Relaxed surfaces of YFe4P2 (P42/mnm)

Miller indices refer to the conventional cell with roughly a = 7.2 Å, c = 3.7 Å. A slab's termination, or an adsorbate's site, needn't be the most stable one. Unless it was free, the lattice is the bulk crystal's, which may come from another functional.

A (110) slab (24 Fe, 12 P and 6 Y atoms, net moment 61.9 μB), relaxed in r2SCAN with the first 14 atoms held:
42
Lattice="3.6062 0 0 0 10.383 0 0 0 29.537" pbc="T T F"
Y 1.803 0 12.842
P 1.803 2.961 12.842
Y 0 5.192 12.842
P 1.803 7.422 12.842
Fe 0 2.21 14.179
Fe 0 8.173 14.179
P 0 0 15.072
Fe 1.803 3.854 15.052
Fe 1.803 6.529 15.052
Fe 1.803 1.338 15.823
P 0 5.192 15.803
Fe 1.803 9.045 15.823
Fe 0 2.981 16.695
Fe 0 7.402 16.695
P 1.803 2.255 7.607
P 1.803 8.129 7.607
Y 0 0 7.74
Y 1.803 5.192 7.804
Fe 0 2.978 8.938
Fe 0 7.405 8.938
Fe 1.803 1.334 9.866
P 0 5.192 9.886
Fe 1.803 9.049 9.866
P 0 0 10.61
Fe 1.803 3.839 10.634
Fe 1.803 6.544 10.634
Fe 0 2.203 11.513
Fe 0 8.18 11.513
Y 0 0 18.048
P 1.803 2.224 18.041
Y 1.803 5.192 18.012
P 1.803 8.159 18.041
Fe 0 2.996 19.319
Fe 0 7.387 19.319
Fe 1.803 1.297 20.244
Fe 1.803 9.086 20.244
P 0 5.192 20.348
Fe 1.803 3.807 20.89
Fe 1.803 6.576 20.89
P 0 0 21.112
Fe 0 2.278 21.637
Fe 0 8.105 21.637

A (100) slab (16 Fe, 8 P and 4 Y atoms, net moment 42.8 μB), relaxed in r2SCAN:
28
Lattice="3.6062 0 0 0 7.3419 0 0 0 29.4671" pbc="T T F"
P 0 5.357 7.727
Fe 1.803 6.742 7.964
Fe 0 0.91 8.748
Y 1.803 3.729 9.175
Fe 0 6.134 9.928
Fe 1.803 0.632 10.388
P 0 2.132 10.765
P 1.803 5.771 11.358
Fe 0 4.289 11.717
Fe 1.803 2.517 12.272
Y 0 0.009 12.896
Fe 1.803 4.832 13.526
Fe 0 3.074 14.058
P 1.803 1.594 14.462
P 0 5.265 15.005
Fe 1.803 6.745 15.409
Fe 0 1.161 15.941
Y 1.803 3.68 16.571
Fe 0 6.188 17.195
Fe 1.803 0.618 17.75
P 0 2.101 18.109
P 1.803 5.803 18.703
Fe 0 4.302 19.079
Fe 1.803 2.463 19.539
Y 0 0.058 20.292
Fe 1.803 4.581 20.719
Fe 0 3.071 21.503
P 1.803 1.686 21.741
